Relaxed surfaces of Zn3S3LiCl (Pmn21)

Miller indices refer to the conventional cell with roughly a = 3.8 Å, b = 15.4 Å, c = 5.4 Å. A slab's termination, or an adsorbate's site, needn't be the most stable one. Unless it was free, the lattice is the bulk crystal's, which may come from another functional.

A (142) slab (12 Cl, 12 Li, 36 S and 36 Zn atoms), relaxed in r2SCAN+rVV10 with the first 32 atoms held:
96
Lattice="9.3256 0 0 3.0775 17.6413 0 0 0 23.8251" pbc="T T F"
Zn 6.139 7.842 10.844
Cl 10.009 10.194 10.91
Zn 3.124 3.531 11.042
S 7.011 5.723 11.041
S 3.865 7.986 11.022
Li 3.033 10.212 10.951
Li 9.246 12.433 10.96
Cl 6.896 12.478 10.955
S 3.854 14.587 11.013
Zn 6.127 14.813 11.049
S 3.906 1.343 11.052
Zn 6.237 1.361 11.062
S 0.793 3.549 11.053
Zn 9.344 5.753 11.061
Zn 3.107 16.772 11.058
S 10.1 16.805 11.074
Zn 3.038 6.744 12.752
Cl 6.908 9.096 12.817
Zn 9.349 2.433 12.949
S 3.91 4.625 12.949
S 10.09 6.888 12.929
Li 9.258 9.114 12.858
Li 6.146 11.335 12.867
Cl 3.796 11.379 12.862
S 10.079 13.489 12.921
S 0.805 0.245 12.96
Zn 3.136 0.263 12.969
S 7.018 2.45 12.96
Zn 6.243 4.655 12.969
Zn 3.026 13.715 12.956
S 6.999 15.706 12.981
Zn 9.332 15.674 12.965
S 10.023 10.109 7.039
Cl 6.889 12.467 7.015
S 3.825 1.298 7.109
S 0.737 3.469 7.119
S 6.974 5.652 7.113
S 3.89 7.758 7.088
Cl 3.742 14.765 7.089
S 9.957 16.758 7.115
Li 9.136 12.245 7.305
Li 6.068 14.555 7.252
Zn 2.771 9.618 7.478
Zn 5.981 1.123 7.669
Zn 2.902 3.27 7.677
Zn 9.139 5.441 7.679
Zn 6.068 7.634 7.664
Zn 12.071 16.728 7.735
Zn 9.228 8.976 8.807
Cl 3.802 11.249 8.93
Li 6.18 11.366 8.914
Li 3.074 13.505 9.009
Cl 10.035 13.589 9.041
Zn 3.191 0.26 9.09
Zn 9.364 2.505 9.1
Zn 6.247 4.664 9.076
Zn 3.148 6.863 9.105
S 10.128 6.859 9.148
S 6.965 9.107 9.111
S 6.952 15.7 9.112
Zn 9.221 15.88 9.139
S 0.829 0.297 9.189
S 7.025 2.462 9.16
S 3.912 4.65 9.158
Zn 9.269 5.68 14.714
Cl 3.811 8.003 14.726
S 3.937 1.388 14.822
S 0.84 3.556 14.829
S 6.995 5.767 14.85
Li 6.164 7.978 14.825
Cl 10.021 10.281 14.79
S 7.004 12.446 14.769
S 10.126 16.816 14.834
Zn 6.266 1.379 14.939
Li 3.059 10.239 14.891
Zn 9.3 12.618 14.915
S 3.901 14.614 14.881
Zn 3.185 3.626 14.993
Zn 6.244 14.626 14.952
Zn 3.134 16.828 14.95
Zn 5.833 11.284 16.25
Zn 9.164 2.159 16.314
Zn 6.029 4.31 16.323
Zn 9.121 15.45 16.345
Zn 6.036 17.639 16.321
Zn 2.887 13.199 16.364
Li 3.02 6.647 16.498
Li 9.148 8.972 16.514
Cl 10.036 6.87 16.659
Cl 6.873 9.242 16.704
S 0.793 0.201 16.88
S 7.012 2.353 16.883
S 3.906 4.563 16.903
S 3.772 11.248 16.945
S 10.042 13.466 16.902
S 6.956 15.666 16.89

A (010) slab (2 Cl, 2 Li, 6 S and 6 Zn atoms), relaxed in r2SCAN+rVV10:
16
Lattice="3.8024 0 0 0 5.3976 0 0 0 27.419" pbc="T T F"
Cl 0 1.203 7.02
Li 1.901 2.424 7.315
S 1.901 4.1 8.943
Zn 0 5.361 9.096
S 0 1.451 10.865
Zn 1.901 2.808 10.859
Zn 0 0.097 12.764
S 1.901 4.147 12.765
S 0 1.448 14.654
Zn 1.901 2.796 14.655
Zn 0 0.109 16.56
S 1.901 4.149 16.554
Zn 1.901 2.662 18.323
S 0 1.402 18.476
Li 0 5.123 20.105
Cl 1.901 3.902 20.399

A (100) slab (6 Cl, 6 Li, 18 S and 18 Zn atoms), relaxed in r2SCAN+rVV10:
48
Lattice="5.3976 0 0 0 15.2879 0 0 0 23.566" pbc="T T F"
S 4.125 10.558 6.828
S 4.149 2.84 6.912
S 4.129 14.371 6.889
Cl 3.828 6.588 6.988
Li 2.762 8.715 7.154
Zn 3.074 12.431 7.38
Zn 3.062 0.942 7.499
Zn 2.926 4.543 7.585
Zn 5.22 10.684 8.783
Zn 5.393 14.331 8.82
Zn 5.395 2.858 8.882
Li 5.251 6.75 8.859
Cl 1.205 8.65 8.907
S 1.355 12.446 8.914
S 1.34 0.959 8.978
S 1.253 4.806 9.013
S 4.055 2.838 10.828
Cl 3.883 6.634 10.816
Li 2.569 8.624 10.837
S 4.008 10.513 10.753
Zn 2.697 12.421 10.824
S 4.055 14.335 10.784
Zn 2.695 0.931 10.899
Zn 2.538 4.571 10.927
Zn 5.236 10.717 12.639
Zn 5.396 2.867 12.742
Li 5.268 6.664 12.729
S 1.357 12.449 12.738
Zn 5.394 14.357 12.667
S 1.356 0.953 12.782
S 1.309 4.775 12.813
Cl 1.184 8.654 12.75
S 3.952 10.482 14.553
S 4.039 14.329 14.588
Zn 2.694 0.957 14.746
S 4.054 2.842 14.652
Cl 3.904 6.638 14.659
Li 2.552 8.538 14.707
Zn 2.696 12.43 14.684
Zn 2.521 4.604 14.783
Zn 0.227 10.745 15.981
Zn 0.363 14.346 16.067
Zn 0.376 2.856 16.186
Li 0.063 6.573 16.412
Cl 1.13 8.7 16.578
S 1.431 0.917 16.677
S 1.427 4.73 16.738
S 1.45 12.448 16.655
